Relaxed structures: P31c Si3N4(10-10) on R-3m Sb2Te3(0001)

3 cells of Si3N4(10-10) on 8 of Sb2Te3(0001), with [1-210] along [10-10]; the film is strained by +1.7% and −4.2% in the plane and +0.9% along its normal. The learned potential PET-MAD placed the film on the substrate, for up to three pairs of terminations. DFT then relaxed up to 6 Å on each side of the interface, with the rest of the substrate held and the rest of the film rigid, and the same atoms of each slab alone.

The interface (144 N, 48 Sb, 108 Si and 72 Te atoms), relaxed in r2SCAN+rVV10:
372
Lattice="0 7.4168 0 -17.1283 0 0 0 0 64" pbc="T T F"
Te -17.124 0 7.157
Te -12.841 0 7.157
Te -8.559 0 7.157
Te -4.277 0 7.157
Te -14.982 3.709 7.157
Te -10.7 3.709 7.157
Te -6.418 3.709 7.157
Te -2.136 3.709 7.157
Sb -14.983 1.239 8.848
Sb -10.701 1.239 8.848
Sb -6.419 1.239 8.848
Sb -2.137 1.239 8.848
Sb -17.124 4.948 8.848
Sb -12.842 4.948 8.848
Sb -8.56 4.948 8.848
Sb -4.278 4.948 8.848
Te -17.126 2.474 10.82
Te -12.844 2.474 10.82
Te -8.562 2.474 10.82
Te -4.28 2.474 10.82
Te -14.985 6.183 10.82
Te -10.703 6.183 10.82
Te -6.421 6.183 10.82
Te -2.139 6.183 10.82
Sb -12.846 0 12.787
Sb -8.564 0 12.787
Sb -4.282 0 12.787
Sb 0 0 12.787
Sb -14.987 3.708 12.787
Sb -10.705 3.708 12.787
Sb -6.423 3.708 12.787
Sb -2.141 3.708 12.787
Te -14.987 1.236 14.489
Te -10.705 1.236 14.489
Te -6.423 1.236 14.489
Te -2.141 1.236 14.489
Te -12.846 4.944 14.489
Te -8.564 4.944 14.489
Te -4.282 4.944 14.489
Te 0 4.944 14.489
Te -12.846 2.472 17.517
Te -8.564 2.472 17.517
Te -4.282 2.472 17.517
Te 0 2.472 17.517
Te -14.987 6.181 17.517
Te -10.705 6.181 17.517
Te -6.423 6.181 17.517
Te -2.141 6.181 17.517
Sb -12.846 0 19.219
Sb -8.564 0 19.219
Sb -4.282 0 19.219
Sb 0 0 19.219
Sb -14.987 3.708 19.219
Sb -10.705 3.708 19.219
Sb -6.423 3.708 19.219
Sb -2.141 3.708 19.219
Te -14.987 1.236 21.193
Te -10.705 1.236 21.193
Te -6.423 1.236 21.193
Te -2.141 1.236 21.193
Te -12.846 4.944 21.193
Te -8.564 4.944 21.193
Te -4.282 4.944 21.193
Te 0 4.944 21.193
Sb -12.846 2.472 23.166
Sb -8.564 2.472 23.166
Sb -4.282 2.472 23.166
Sb 0 2.472 23.166
Sb -14.987 6.181 23.166
Sb -10.705 6.181 23.166
Sb -6.423 6.181 23.166
Sb -2.141 6.181 23.166
Te -12.846 0 24.868
Te -8.564 0 24.868
Te -4.282 0 24.868
Te 0 0 24.868
Te -14.987 3.708 24.868
Te -10.705 3.708 24.868
Te -6.423 3.708 24.868
Te -2.141 3.708 24.868
Te -14.987 1.236 27.896
Te -10.705 1.236 27.896
Te -6.423 1.236 27.896
Te -2.141 1.236 27.896
Te -12.846 4.944 27.896
Te -8.564 4.944 27.896
Te -4.282 4.944 27.896
Te 0 4.944 27.896
Sb -12.846 2.472 29.598
Sb -8.564 2.472 29.598
Sb -4.282 2.472 29.598
Sb 0 2.472 29.598
Sb -14.987 6.181 29.598
Sb -10.705 6.181 29.598
Sb -6.423 6.181 29.598
Sb -2.141 6.181 29.598
Te -8.566 0.013 31.462
Te -6.361 3.7 31.477
Te -4.252 7.378 31.451
Te -12.836 0.06 31.555
Te -15.017 3.633 31.637
Te -2.088 3.67 31.632
Te -17.1 7.354 31.646
Te -10.816 3.736 31.702
Sb -14.848 1.278 33.224
Sb -6.361 1.236 33.404
Sb -2.283 1.271 33.41
Sb -12.482 5.232 33.504
Sb -8.42 5.256 33.486
Sb -4.255 5.029 33.623
Sb -0.183 5.202 34.364
Sb -10.432 7.012 34.52
Te -12.558 2.363 35.069
Te -8.288 2.43 35.105
Te -4.39 2.51 35.06
Te -6.38 6.249 35.261
Te -0.399 2.436 35.359
Te -2.482 6.145 35.758
Te -15.17 5.846 36.184
Te -10.684 5.181 36.616
Si -7.531 2.13 37.506
Si -13.195 2.166 37.484
Si -1.729 2.155 37.541
N -14.849 1.814 37.919
N -3.369 1.775 37.943
N -9.156 1.748 38.041
N -4.194 6.492 37.996
N -10.034 6.446 38.111
N -15.657 6.524 38.051
N -6.235 1.26 38.232
Si -10.359 0.639 38.34
Si -4.57 0.623 38.309
Si -16.02 0.699 38.335
N -11.989 1.227 38.303
N -0.538 1.211 38.325
N -13.322 3.666 38.398
N -7.645 3.651 38.374
N -1.895 3.677 38.373
N -4.815 4.125 38.725
N -16.222 4.18 38.782
N -10.514 4.153 38.861
Si -14.894 3.209 38.971
Si -9.172 3.176 39.028
Si -3.47 3.196 38.956
Si -6.337 3.972 39.432
Si -12.069 3.958 39.508
Si -0.628 3.975 39.467
Si -4.603 5.766 39.487
Si -16.063 5.79 39.627
Si -10.357 5.824 39.728
Si -6.377 1.172 40.001
Si -12.107 1.138 40.051
Si -0.677 1.138 40.062
N -10.518 0.346 40.203
N -16.203 0.354 40.167
N -4.809 0.432 40.166
N -6.263 5.497 40.187
N -0.575 5.495 40.238
N -12.001 5.47 40.288
N -13.468 0.35 40.635
N -7.741 0.369 40.614
N -2.045 0.37 40.648
N -14.903 2.699 40.63
N -6.379 2.738 40.642
N -3.465 2.72 40.625
N -12.072 2.701 40.674
N -9.207 2.698 40.675
N -0.631 2.718 40.656
N -14.798 5.403 40.822
N -3.381 5.412 40.781
N -9.064 5.414 40.855
Si -14.929 1.092 41.144
Si -3.525 1.109 41.135
Si -7.506 6.171 41.131
Si -1.862 6.164 41.141
Si -9.208 1.082 41.152
Si -13.278 6.159 41.168
Si -3.543 3.986 41.742
Si -14.962 3.959 41.763
Si -9.234 3.969 41.79
Si -12.097 3.034 42.328
Si -6.383 3.032 42.306
Si -0.687 3.036 42.316
N -4.952 3.912 42.749
N -13.546 3.842 42.758
N -7.83 3.829 42.779
N -2.128 3.848 42.752
N -16.373 3.906 42.754
N -10.666 3.914 42.758
N -7.257 6.381 42.846
N -1.566 6.38 42.847
N -14.909 1.004 42.887
N -9.201 0.993 42.894
N -3.49 1.011 42.889
N -12.979 6.383 42.858
N -12 1.581 43.236
N -6.291 1.581 43.236
N -0.581 1.581 43.236
Si -13.322 0.507 43.517
Si -7.612 0.507 43.517
Si -1.903 0.507 43.517
Si -13.321 5.081 43.926
Si -7.611 5.081 43.926
Si -1.902 5.081 43.926
Si -16.175 1.375 44.035
Si -10.465 1.375 44.035
Si -4.756 1.375 44.035
Si -16.178 4.217 44.441
Si -10.468 4.217 44.441
Si -4.759 4.217 44.441
N -14.856 5.29 44.723
N -9.146 5.29 44.723
N -3.437 5.29 44.723
N -12.021 4.761 45.039
N -6.312 4.761 45.039
N -0.603 4.761 45.039
N -15.813 2.677 45.101
N -10.104 2.677 45.101
N -4.395 2.677 45.101
N -16.404 0.137 45.225
N -10.695 0.137 45.225
N -4.986 0.137 45.225
N -13.533 0.175 45.21
N -7.824 0.175 45.21
N -2.115 0.175 45.21
Si -14.97 6.723 45.672
Si -9.261 6.723 45.672
Si -3.551 6.723 45.672
Si -12.128 0.246 46.202
Si -6.419 0.246 46.202
Si -0.709 0.246 46.202
Si -16.14 2.457 46.786
Si -10.431 2.457 46.786
Si -4.722 2.457 46.786
Si -12.122 4.818 46.776
Si -6.413 4.818 46.776
Si -0.704 4.818 46.776
N -11.989 1.725 47.055
N -6.28 1.725 47.055
N -0.57 1.725 47.055
N -16.382 4.06 47.341
N -10.673 4.06 47.341
N -4.963 4.06 47.341
N -13.528 4.061 47.386
N -7.818 4.061 47.386
N -2.109 4.061 47.386
N -14.978 6.417 47.362
N -12.124 6.417 47.365
N -9.269 6.417 47.362
N -6.415 6.417 47.365
N -3.559 6.417 47.362
N -0.706 6.417 47.365
N -14.844 1.724 47.673
N -9.134 1.724 47.673
N -3.425 1.724 47.673
Si -13.286 2.458 47.941
Si -7.576 2.458 47.941
Si -1.867 2.458 47.941
Si -14.978 4.818 47.952
Si -9.268 4.818 47.952
Si -3.559 4.818 47.952
Si -14.983 0.245 48.525
Si -9.274 0.245 48.525
Si -3.564 0.245 48.525
Si -12.116 6.723 49.055
Si -6.406 6.723 49.055
Si -0.697 6.723 49.055
N -13.55 0.135 49.503
N -7.841 0.135 49.503
N -2.132 0.135 49.503
N -16.39 0.178 49.515
N -10.681 0.178 49.515
N -4.971 0.178 49.515
N -12.959 2.675 49.626
N -7.25 2.675 49.626
N -1.54 2.675 49.626
N -14.876 4.762 49.689
N -9.167 4.762 49.689
N -3.457 4.762 49.689
N -12 5.289 50.003
N -6.291 5.289 50.003
N -0.581 5.289 50.003
Si -13.322 4.216 50.284
Si -7.612 4.216 50.284
Si -1.903 4.216 50.284
Si -13.321 1.373 50.693
Si -7.611 1.373 50.693
Si -1.902 1.373 50.693
Si -16.175 5.083 50.801
Si -10.465 5.083 50.801
Si -4.756 5.083 50.801
Si -16.178 0.509 51.207
Si -10.468 0.509 51.207
Si -4.759 0.509 51.207
N -14.856 1.582 51.49
N -9.146 1.582 51.49
N -3.437 1.582 51.49
N -12.021 1.053 51.806
N -6.312 1.053 51.806
N -0.603 1.053 51.806
N -16.404 3.838 51.945
N -10.695 3.838 51.945
N -4.986 3.838 51.945
N -15.813 6.385 51.868
N -10.104 6.385 51.868
N -4.395 6.385 51.868
N -13.52 3.912 51.97
N -7.811 3.912 51.97
N -2.102 3.912 51.97
Si -14.96 3.042 52.391
Si -9.25 3.042 52.391
Si -3.541 3.042 52.391
Si -12.099 3.975 52.951
Si -6.39 3.975 52.951
Si -0.68 3.975 52.951
Si -12.072 1.115 53.545
Si -6.362 1.115 53.545
Si -0.653 1.115 53.545
Si -16.108 6.163 53.585
Si -10.399 6.163 53.585
Si -4.689 6.163 53.585
N -11.929 5.389 53.909
N -6.22 5.389 53.909
N -0.51 5.389 53.909
N -16.315 0.378 54.072
N -10.606 0.378 54.072
N -4.897 0.378 54.072
N -14.96 2.74 54.053
N -12.044 2.719 54.081
N -9.251 2.74 54.053
N -6.335 2.719 54.081
N -3.541 2.74 54.053
N -0.625 2.719 54.081
N -13.37 0.434 54.445
N -7.66 0.434 54.445
N -1.951 0.434 54.445
N -14.834 5.506 54.511
N -9.125 5.506 54.511
N -3.416 5.506 54.511
Si -14.906 1.144 54.58
Si -9.196 1.144 54.58
Si -3.487 1.144 54.58
Si -14.934 3.983 55.236
Si -9.225 3.983 55.236
Si -3.515 3.983 55.236
Si -13.144 5.7 55.196
Si -7.435 5.7 55.196
Si -1.725 5.7 55.196
Si -12.113 3.191 55.736
Si -6.403 3.191 55.736
Si -0.694 3.191 55.736
N -13.443 4.093 55.982
N -7.733 4.093 55.982
N -2.024 4.093 55.982
Si -13.122 0.505 56.312
Si -7.413 0.505 56.312
Si -1.703 0.505 56.312
N -16.212 3.607 56.334
N -10.503 3.607 56.334
N -4.793 3.607 56.334
N -14.79 1.141 56.397
N -9.081 1.141 56.397
N -3.371 1.141 56.397
N -12.618 6.438 56.6
N -6.909 6.438 56.6
N -1.199 6.438 56.6
N -12.047 1.75 56.767
N -6.337 1.75 56.767
N -0.628 1.75 56.767
Si -16.105 2.009 56.877
Si -10.395 2.009 56.877
Si -4.686 2.009 56.877

The strained slab of P31c Si3N4(10-10) alone (144 N and 108 Si atoms), relaxed in r2SCAN+rVV10:
252
Lattice="0 7.4168 0 -17.1283 0 0 0 0 33.6" pbc="T T F"
Si -13.25 1.982 7.283
Si -7.541 1.983 7.282
Si -1.831 1.982 7.283
N -14.897 1.729 7.379
N -9.187 1.729 7.379
N -3.478 1.729 7.379
N -15.497 6.413 7.529
N -9.788 6.413 7.529
N -4.078 6.413 7.529
N -11.933 1.12 7.74
N -6.223 1.12 7.74
N -0.514 1.12 7.74
Si -15.981 0.489 7.83
Si -10.272 0.489 7.83
Si -4.562 0.49 7.83
N -13.351 3.581 7.824
N -7.642 3.581 7.824
N -1.933 3.581 7.824
N -16.289 4.088 8.168
N -10.58 4.088 8.168
N -4.87 4.088 8.168
Si -14.965 3.172 8.407
Si -9.255 3.172 8.407
Si -3.546 3.172 8.407
Si -12.072 3.967 8.913
Si -6.363 3.967 8.913
Si -0.654 3.967 8.913
Si -16.001 5.699 8.958
Si -10.292 5.699 8.958
Si -4.582 5.699 8.958
Si -12.053 1.134 9.559
Si -6.343 1.134 9.559
Si -0.634 1.134 9.559
N -11.974 5.488 9.648
N -6.265 5.488 9.648
N -0.555 5.487 9.648
N -16.217 0.415 9.688
N -10.508 0.415 9.688
N -4.799 0.415 9.688
N -13.453 0.365 10.084
N -7.743 0.365 10.084
N -2.034 0.365 10.084
N -14.896 2.704 10.07
N -12.089 2.727 10.104
N -9.186 2.704 10.07
N -6.38 2.727 10.104
N -3.477 2.704 10.07
N -0.671 2.727 10.104
N -14.777 5.377 10.233
N -9.067 5.377 10.233
N -3.358 5.377 10.233
Si -14.921 1.099 10.603
Si -9.211 1.099 10.603
Si -3.502 1.099 10.603
Si -13.25 6.151 10.565
Si -7.541 6.151 10.565
Si -1.831 6.151 10.565
Si -14.944 3.966 11.201
Si -9.235 3.966 11.201
Si -3.526 3.966 11.201
Si -12.093 3.036 11.767
Si -6.383 3.036 11.767
Si -0.674 3.036 11.767
N -13.54 3.83 12.212
N -7.831 3.83 12.212
N -2.122 3.83 12.212
N -16.363 3.906 12.194
N -10.653 3.906 12.194
N -4.944 3.906 12.194
N -14.89 1.013 12.342
N -9.181 1.013 12.342
N -3.472 1.013 12.342
N -12.979 6.373 12.279
N -7.269 6.373 12.279
N -1.56 6.373 12.279
N -11.988 1.576 12.677
N -6.279 1.576 12.677
N -0.569 1.576 12.677
Si -13.31 0.503 12.958
Si -7.601 0.503 12.958
Si -1.891 0.503 12.958
Si -13.309 5.077 13.367
Si -7.599 5.077 13.367
Si -1.89 5.077 13.367
Si -16.163 1.37 13.475
Si -10.453 1.37 13.475
Si -4.744 1.37 13.475
Si -16.166 4.213 13.881
Si -10.457 4.213 13.881
Si -4.747 4.213 13.881
N -14.844 5.286 14.164
N -9.134 5.286 14.164
N -3.425 5.286 14.164
N -15.802 2.672 14.542
N -10.092 2.672 14.542
N -4.383 2.672 14.542
N -12.009 4.757 14.48
N -6.3 4.757 14.48
N -0.591 4.757 14.48
N -16.393 0.133 14.665
N -10.683 0.133 14.665
N -4.974 0.133 14.665
N -13.521 0.171 14.65
N -7.812 0.171 14.65
N -2.103 0.171 14.65
Si -14.958 6.719 15.112
Si -9.249 6.719 15.112
Si -3.539 6.719 15.112
Si -12.116 0.242 15.642
Si -6.407 0.242 15.642
Si -0.697 0.242 15.642
Si -16.129 2.453 16.227
Si -10.419 2.453 16.227
Si -4.71 2.453 16.227
Si -12.111 4.814 16.216
Si -6.401 4.814 16.216
Si -0.692 4.814 16.216
N -11.977 1.72 16.496
N -6.268 1.72 16.496
N -0.558 1.72 16.496
N -16.37 4.055 16.782
N -13.516 4.056 16.827
N -10.661 4.055 16.782
N -7.806 4.056 16.827
N -4.952 4.055 16.782
N -2.097 4.056 16.827
N -14.966 6.412 16.802
N -12.113 6.413 16.805
N -9.257 6.412 16.802
N -6.403 6.413 16.805
N -3.547 6.412 16.802
N -0.694 6.413 16.805
N -14.832 1.72 17.113
N -9.123 1.72 17.113
N -3.413 1.72 17.113
Si -13.274 2.454 17.381
Si -7.565 2.454 17.381
Si -1.855 2.454 17.381
Si -14.966 4.813 17.393
Si -9.257 4.813 17.393
Si -3.547 4.813 17.393
Si -14.971 0.24 17.966
Si -9.262 0.24 17.966
Si -3.552 0.24 17.966
Si -12.104 6.718 18.495
Si -6.394 6.718 18.495
Si -0.685 6.718 18.495
N -13.539 0.13 18.943
N -7.829 0.13 18.943
N -2.12 0.13 18.943
N -16.378 0.173 18.956
N -10.669 0.173 18.956
N -4.96 0.173 18.956
N -12.947 2.67 19.067
N -7.238 2.67 19.067
N -1.529 2.67 19.067
N -14.864 4.757 19.129
N -9.155 4.757 19.129
N -3.446 4.757 19.129
N -11.988 5.285 19.444
N -6.279 5.285 19.444
N -0.569 5.285 19.444
Si -13.31 4.211 19.725
Si -7.601 4.211 19.725
Si -1.891 4.211 19.725
Si -13.309 1.368 20.133
Si -7.599 1.368 20.133
Si -1.89 1.368 20.133
Si -16.163 5.078 20.242
Si -10.453 5.078 20.242
Si -4.744 5.078 20.242
Si -16.166 0.504 20.648
Si -10.457 0.504 20.648
Si -4.747 0.504 20.648
N -14.844 1.577 20.931
N -9.134 1.577 20.931
N -3.425 1.577 20.931
N -12.009 1.048 21.246
N -6.3 1.048 21.246
N -0.591 1.048 21.246
N -15.802 6.38 21.308
N -10.092 6.38 21.308
N -4.383 6.38 21.308
N -16.392 3.834 21.386
N -10.683 3.834 21.386
N -4.974 3.834 21.386
N -13.508 3.908 21.41
N -7.799 3.908 21.41
N -2.09 3.908 21.41
Si -14.948 3.037 21.831
Si -9.239 3.037 21.831
Si -3.529 3.037 21.831
Si -12.088 3.971 22.391
Si -6.378 3.971 22.391
Si -0.669 3.971 22.391
Si -12.06 1.11 22.986
Si -6.35 1.11 22.986
Si -0.641 1.11 22.986
Si -16.096 6.158 23.026
Si -10.387 6.158 23.026
Si -4.677 6.158 23.026
N -11.917 5.385 23.35
N -6.208 5.385 23.35
N -0.498 5.385 23.35
N -16.303 0.373 23.512
N -10.594 0.373 23.512
N -4.885 0.373 23.512
N -14.948 2.736 23.494
N -12.032 2.714 23.522
N -9.239 2.736 23.494
N -6.323 2.714 23.522
N -3.529 2.736 23.494
N -0.614 2.714 23.522
N -13.358 0.43 23.886
N -7.649 0.43 23.886
N -1.939 0.43 23.886
Si -14.894 1.139 24.021
Si -9.185 1.139 24.021
Si -3.475 1.139 24.021
N -14.822 5.501 23.952
N -9.113 5.501 23.952
N -3.404 5.501 23.952
Si -13.132 5.695 24.637
Si -7.423 5.695 24.637
Si -1.713 5.695 24.637
Si -14.922 3.978 24.677
Si -9.213 3.978 24.677
Si -3.504 3.978 24.677
Si -12.101 3.186 25.177
Si -6.391 3.186 25.177
Si -0.682 3.186 25.177
N -13.431 4.089 25.422
N -7.721 4.089 25.422
N -2.012 4.089 25.422
Si -13.11 0.5 25.752
Si -7.401 0.5 25.752
Si -1.691 0.5 25.752
N -14.778 1.137 25.837
N -9.069 1.137 25.837
N -3.359 1.137 25.837
N -16.2 3.603 25.774
N -10.491 3.603 25.774
N -4.781 3.603 25.774
N -12.606 6.433 26.041
N -6.897 6.433 26.041
N -1.187 6.433 26.041
N -12.035 1.746 26.208
N -6.325 1.746 26.208
N -0.616 1.746 26.208
Si -16.093 2.004 26.317
Si -10.383 2.004 26.317
Si -4.674 2.004 26.317
